Relaxed structures from a DFT study of an O vacancy near the interface of Si4O5N2 on Si(001)

They can include metastable forms and reference structures, such as a clean host or a free molecule. Learned potentials proposed many of the starting structures, and made any amorphous part.

A reaction's end (H8N22O53Si154), relaxed in HSE06:
237
Lattice="11.5491 0 0 0 11.5491 0 -0.5436 -0.5228 28.8671" pbc="T T T"
O 10.913 7.277 0.159
O 3.297 11.32 0.338
O 0.389 11.353 0.322
Si 10.297 11.417 0.517
Si 9.299 3.829 0.568
O 5.148 6.031 0.61
Si 4.938 11.249 0.626
Si 2.19 3.561 0.653
Si 4.572 7.54 0.673
Si 5.176 3.289 0.827
Si 9.472 7.443 0.998
Si 2.273 7.584 1.037
Si 1.841 11.352 1.133
Si 9.565 1.788 1.828
O 5.552 8.076 1.856
Si 5.464 5.237 2.047
Si 1.796 5.521 2.038
Si 9.556 9.574 1.969
Si 5.478 1.46 2.134
Si 1.84 1.831 2.237
Si 9.38 5.511 2.224
Si 5.532 9.667 2.295
Si 1.816 9.424 2.391
Si 7.579 1.722 3.266
Si 11.357 1.863 3.421
Si 7.392 5.6 3.42
Si 11.402 5.558 3.434
Si 7.618 9.652 3.394
Si 3.647 5.563 3.519
Si 11.337 9.455 3.526
Si 3.698 1.728 3.637
Si 3.688 9.571 3.748
Si 7.496 3.65 4.741
Si 7.499 7.609 4.706
Si 7.583 -0.064 4.821
Si 11.356 7.497 4.819
Si 11.364 11.451 4.789
Si 3.702 3.689 4.925
Si 11.38 3.706 4.869
Si 3.698 7.518 4.881
Si 3.641 11.453 5.058
Si 9.407 7.535 6.14
Si 9.478 -0.1 6.195
Si 1.748 3.689 6.245
Si 5.646 3.678 6.225
Si 9.414 3.704 6.168
Si 1.736 7.538 6.194
Si 5.643 7.56 6.188
Si 5.66 11.432 6.224
Si 1.667 -0.109 6.26
Si 9.421 5.634 7.545
Si 1.711 9.48 7.54
Si 9.447 9.484 7.51
Si 1.726 1.786 7.619
Si 5.629 1.771 7.599
Si 9.457 1.797 7.575
Si 1.749 5.635 7.587
Si 5.65 5.635 7.561
Si 5.62 9.488 7.552
Si 3.682 1.759 8.926
Si 7.54 1.765 8.947
Si 3.701 5.646 8.928
Si 11.356 5.641 8.931
Si 3.653 9.506 8.872
Si 7.541 9.499 8.909
Si 11.359 9.495 8.906
Si 11.366 1.786 8.963
Si 7.538 5.64 8.954
Si -0.172 -0.153 10.316
Si 3.665 -0.161 10.289
Si 7.53 -0.153 10.322
Si -0.17 3.704 10.296
Si 3.691 3.684 10.265
Si 7.527 3.69 10.276
Si -0.171 7.599 10.276
Si 3.663 7.615 10.265
Si 7.538 7.597 10.281
Si 1.776 3.671 11.637
Si 5.607 3.689 11.631
Si 9.441 3.655 11.618
Si 9.467 7.632 11.632
Si 5.593 7.675 11.613
Si 1.767 -0.161 11.69
Si 5.573 -0.154 11.665
Si 9.46 -0.144 11.688
Si 1.746 7.587 11.664
Si 9.483 5.634 12.828
Si 5.545 5.703 12.839
Si 5.579 1.763 13.022
Si 1.768 5.607 12.953
Si 1.754 1.766 13.058
Si 9.446 1.773 13.057
Si 1.791 9.488 13.104
Si 5.631 9.535 13.12
Si 9.455 9.514 13.091
Si 7.521 5.785 14.032
Si -0.207 5.485 14.224
Si 3.705 5.679 14.301
Si -0.179 1.73 14.434
Si 7.494 1.72 14.399
Si 3.685 1.814 14.43
Si -0.164 9.477 14.446
Si 3.722 9.461 14.52
Si 7.57 9.65 14.539
Si 7.327 3.867 15.274
Si -0.12 7.393 15.53
Si 7.533 7.553 15.577
Si 3.621 3.811 15.733
Si 3.758 -0.103 15.803
Si -0.266 3.656 15.781
Si -0.218 -0.159 15.873
Si 3.746 7.474 15.864
Si 7.671 0.007 16.11
Si 9.064 3.878 16.733
Si 5.629 4.452 16.785
Si 9.486 7.09 16.762
Si 5.791 6.802 16.942
Si 1.696 6.873 16.912
Si 1.771 0.176 17.002
H 1.787 1.676 17.047
Si 1.707 4.374 17.032
Si 5.593 -0.039 17.31
N 9.298 5.437 17.412
Si 9.726 0.102 17.689
O 8.338 2.753 17.785
O 1.397 7.802 18.237
O 5.367 10.118 18.21
H 10.901 2.938 18.334
O 6.063 3.946 18.321
N 5.638 1.351 18.418
N 9.742 7.655 18.396
O 1.962 3.707 18.52
O 6.296 6.985 18.498
O 9.531 10.256 18.515
Si 6.908 2.589 18.591
H 10.797 3.424 18.895
Si 9.688 6.04 18.943
Si 1.834 -0.083 19.33
Si 9.397 8.943 19.436
O 11.124 5.508 19.464
Si 4.429 9.939 19.547
N 3.55 -0.113 19.598
O 3.432 8.656 19.557
Si 1.829 8.348 19.686
Si 4.514 1.32 19.771
Si 10.788 1.241 19.924
N 0.99 1.449 19.873
Si 7.141 7.081 19.881
Si 1.87 3.011 19.987
N 7.804 8.682 20.019
N 1.198 9.959 20.04
O 7.392 2.303 20.097
N 8.483 5.944 20.126
N 3.425 2.496 20.547
O 1.385 7.085 20.692
O 7.537 -0.297 20.841
Si 0.443 5.709 20.822
O 10.396 8.974 20.768
O 5.407 9.709 20.811
O 10.598 -0.068 20.858
O 10.088 2.39 20.865
O 1.275 4.267 20.936
H 6.139 6.858 20.927
Si 7.006 9.744 21.08
Si 7.013 1.19 21.236
Si -0.089 10.158 21.167
N 5.334 1.176 21.321
Si 9.016 5.645 21.729
N 10.749 5.881 22.033
H 2.876 0.496 22.076
Si 3.839 1.598 22.053
Si 9.234 2.635 22.243
O 8.661 4.139 22.184
O 7.938 1.673 22.466
O 8.078 6.669 22.564
O 7.301 9.251 22.606
O 0.543 10.368 22.656
Si 7.213 7.799 23.318
O 5.626 7.417 23.371
O 10.152 2.407 23.545
O 3.925 2.033 23.624
H 1.225 4.709 23.74
Si 10.948 6.161 23.724
O 10.787 7.739 24.09
Si 1.003 10.881 24.152
N 0.846 5.453 24.308
O 3.224 8.078 24.343
O 2.505 -0.067 24.364
H 7.074 4.361 24.356
O 9.63 5.531 24.449
O 0.043 0.538 24.618
Si 4.703 7.505 24.696
Si 3.576 1.037 24.903
Si 10.477 1.652 24.933
N 7.816 7.742 24.921
N 0.876 9.476 25.117
N 7.107 4.947 25.177
Si 8.376 6.086 25.315
O 4.906 0.265 25.413
O 4.606 6.024 25.384
Si 10.905 8.749 25.358
Si 2.19 8.489 25.543
O 9.782 9.9 25.465
O 9.209 0.907 25.608
N 5.367 8.616 25.83
O 10.997 2.771 25.967
Si 1.338 5.538 25.96
Si 7.048 8.829 26.038
N 7.263 10.551 26.035
O 3.041 1.956 26.122
Si 5.736 5.143 26.177
O 1.799 7.064 26.21
Si 8.893 11.009 26.262
O 2.468 4.462 26.385
Si 5.915 -0.085 26.652
O 10.896 7.907 26.731
O 2.947 9.359 26.66
N 5.094 3.675 26.802
N 8.871 6.164 26.936
Si 3.4 3.288 27.009
N -0.007 5.241 27.002
Si 4.442 9.095 27.181
O 6.461 1.295 27.303
Si -0.409 3.602 27.34
O 6.301 6.027 27.426
Si 10.46 6.504 27.424
O 7.448 8.378 27.551
Si 6.064 2.747 27.936
Si 7.632 6.796 27.943
N 5.082 10.538 27.881
O 9.215 11.015 27.855
O 0.703 2.835 28.212
O 4.369 7.896 28.243
O 9.866 3.575 28.299
O 7.416 3.419 28.505
H 1.213 7.291 28.546
N 3.178 2.992 28.723

A reaction's end (H8N22O53Si154), relaxed in HSE06:
237
Lattice="11.5491 0 0 0 11.5491 0 -0.5436 -0.5228 28.8671" pbc="T T T"
O 10.902 7.336 0.153
O 3.29 11.311 0.347
O 0.382 11.353 0.349
Si 9.291 3.84 0.561
O 5.135 6.037 0.603
Si 4.932 11.255 0.628
Si 10.292 11.375 0.582
Si 2.23 3.602 0.749
Si 4.567 7.55 0.658
Si 5.176 3.298 0.828
Si 9.464 7.458 0.999
Si 2.277 7.59 1.054
Si 1.84 11.357 1.149
Si 9.572 1.787 1.82
O 5.586 8.089 1.808
Si 5.469 5.248 2.04
Si 9.558 9.557 2.024
Si 5.483 1.464 2.128
Si 1.826 5.547 2.098
Si 9.389 5.516 2.217
Si 1.862 1.827 2.267
Si 5.542 9.667 2.285
Si 1.816 9.426 2.405
Si 7.588 1.714 3.256
Si 11.361 1.849 3.419
Si 7.4 5.598 3.412
Si 11.402 5.55 3.442
Si 7.612 9.642 3.413
Si 3.681 5.57 3.546
Si 11.348 9.433 3.552
Si 3.719 1.707 3.651
Si 3.702 9.555 3.743
Si 7.502 3.637 4.724
Si 7.502 7.595 4.71
Si 7.588 -0.068 4.822
Si 11.361 7.477 4.834
Si 11.368 11.439 4.79
Si 3.715 3.673 4.922
Si 11.377 3.688 4.862
Si 3.716 7.514 4.896
Si 3.659 11.43 5.063
Si 9.408 7.515 6.142
Si 1.751 3.662 6.223
Si 5.66 3.652 6.212
Si 9.414 3.683 6.158
Si 1.745 7.513 6.191
Si 5.657 7.542 6.196
Si 1.676 11.417 6.249
Si 5.673 11.41 6.228
Si 9.482 11.43 6.194
Si 5.659 5.602 7.542
Si 9.42 5.607 7.535
Si 1.714 9.457 7.527
Si 9.449 9.463 7.506
Si 1.729 1.764 7.599
Si 5.637 1.752 7.591
Si 9.458 1.778 7.567
Si 1.748 5.6 7.562
Si 5.633 9.467 7.554
Si 3.684 1.734 8.901
Si 7.544 1.739 8.94
Si 11.373 1.759 8.946
Si 3.701 5.594 8.883
Si 7.537 5.604 8.941
Si 11.361 5.605 8.907
Si 3.656 9.473 8.854
Si 7.549 9.469 8.909
Si 11.364 9.463 8.893
Si 3.685 3.654 10.239
Si -0.164 7.556 10.249
Si 3.661 7.55 10.203
Si -0.165 -0.184 10.294
Si 3.663 -0.186 10.257
Si 7.531 -0.18 10.311
Si -0.166 3.674 10.278
Si 7.527 3.66 10.269
Si 7.535 7.554 10.265
Si 5.561 -0.182 11.635
Si 1.778 3.635 11.618
Si 9.449 3.619 11.6
Si 5.592 3.66 11.604
Si 1.768 7.518 11.614
Si 5.565 7.612 11.561
Si 9.472 7.564 11.6
Si 1.774 -0.193 11.664
Si 9.467 -0.183 11.662
Si 9.502 5.582 12.83
Si 5.543 5.664 12.823
Si 1.772 5.562 12.945
Si 1.747 1.734 13.039
Si 5.548 1.74 12.986
Si 9.455 1.734 13.03
Si 1.834 9.419 13.022
Si 5.564 9.469 13.038
Si 9.455 9.45 13.028
Si 7.525 5.718 14.012
Si -0.19 5.407 14.24
Si 7.474 1.696 14.322
Si 3.711 5.656 14.29
Si -0.114 9.351 14.309
Si -0.179 1.675 14.424
Si 3.668 1.799 14.422
Si 7.497 9.518 14.382
Si 3.706 9.45 14.52
Si 7.362 3.815 15.281
Si -0.095 7.34 15.507
Si 7.536 7.495 15.543
Si 3.64 3.797 15.728
Si -0.177 11.212 15.707
Si 3.682 -0.095 15.827
Si -0.225 3.589 15.827
Si 7.486 -0.154 15.85
Si 3.755 7.453 15.852
Si 9.116 3.875 16.734
Si 9.504 7.086 16.74
Si 5.657 4.412 16.792
H 1.607 1.696 16.946
Si 5.802 6.767 16.927
Si 1.712 6.885 16.926
Si 1.675 0.199 17.033
Si 9.497 -0.238 17.099
Si 1.746 4.376 17.054
Si 5.562 -0.046 17.286
N 9.327 5.444 17.398
H 9.733 1.079 17.69
O 8.374 2.802 17.79
O 1.419 7.862 18.223
O 5.36 10.112 18.185
O 6.08 3.921 18.337
N 5.732 1.327 18.415
N 9.761 7.665 18.373
O 9.422 10.275 18.363
O 2.064 3.722 18.536
O 6.316 6.97 18.475
Si 6.977 2.589 18.601
Si 9.717 6.045 18.934
H 10.36 2.129 19.116
Si 9.364 8.997 19.344
Si 1.879 0.021 19.389
O 11.146 5.491 19.464
Si 4.445 9.978 19.542
N 3.602 -0.05 19.588
O 3.435 8.709 19.575
Si 1.827 8.423 19.682
Si 4.621 1.347 19.784
Si 7.154 7.087 19.861
Si 2.052 3.118 20.043
N 7.799 8.694 19.983
N 1.227 10.044 20.045
N 1.187 1.566 20.067
O 7.519 2.297 20.092
N 8.504 5.957 20.114
Si 11.026 1.613 20.307
N 3.613 2.595 20.568
O 10.635 0.09 20.654
O 1.352 7.167 20.68
O 10.356 9.135 20.671
O 7.629 -0.298 20.847
Si 0.464 5.755 20.816
O 5.436 9.763 20.796
O 1.403 4.38 20.944
H 6.151 6.865 20.905
Si 7.036 9.764 21.062
Si -0.121 10.297 21.083
Si 7.132 1.197 21.238
N 5.451 1.183 21.329
O 10.485 2.523 21.533
Si 9.013 5.678 21.727
N 10.754 5.9 22.027
H 3.002 0.559 22.06
Si 3.973 1.654 22.065
O 8.595 4.199 22.231
O 8.021 1.676 22.493
Si 9.234 2.753 22.536
O 8.088 6.728 22.544
O 7.305 9.278 22.593
O 0.448 10.504 22.603
Si 7.205 7.833 23.31
O 5.618 7.448 23.359
O 4.002 2.079 23.64
Si 10.946 6.203 23.718
H 1.194 4.721 23.759
O 9.829 2.651 24.011
O 10.79 7.786 24.068
Si 0.926 10.98 24.108
O 2.417 0.066 24.328
N 0.833 5.483 24.315
O 3.209 8.12 24.311
H 7.061 4.411 24.35
O 9.622 5.593 24.447
O -0.087 0.613 24.54
Si 4.684 7.535 24.678
Si 3.553 1.092 24.897
N 7.796 7.779 24.917
Si 10.44 1.702 25.143
N 0.85 9.553 25.062
N 7.096 4.986 25.177
Si 8.364 6.129 25.315
Si 10.891 8.799 25.335
O 4.844 0.262 25.422
O 4.591 6.056 25.372
Si 2.166 8.554 25.496
O 9.756 9.936 25.473
N 5.338 8.643 25.819
O 9.252 0.929 25.913
Si 1.327 5.59 25.966
Si 7.016 8.853 26.036
N 7.24 10.576 26.041
O 3.025 2.018 26.114
O -0.37 2.724 26.127
Si 5.722 5.178 26.174
O 1.773 7.13 26.172
O 2.456 4.522 26.424
Si 8.871 10.98 26.359
Si 5.88 -0.069 26.648
O 2.922 9.418 26.62
O 10.893 7.952 26.708
N 5.081 3.713 26.807
N 8.861 6.215 26.934
Si 3.388 3.334 27.023
N -0.009 5.296 27.019
Si 4.403 9.12 27.165
O 6.422 1.317 27.285
Si -0.382 3.667 27.425
O 6.287 6.054 27.429
Si 10.449 6.559 27.418
O 7.408 8.403 27.551
Si 6.046 2.767 27.93
Si 7.616 6.828 27.945
N 5.059 10.548 27.88
O 9.151 10.836 27.946
O 4.304 7.909 28.213
O 9.815 3.643 28.266
O 0.653 2.93 28.394
O 7.396 3.422 28.517
H 1.214 7.267 28.559
N 3.172 3.011 28.736
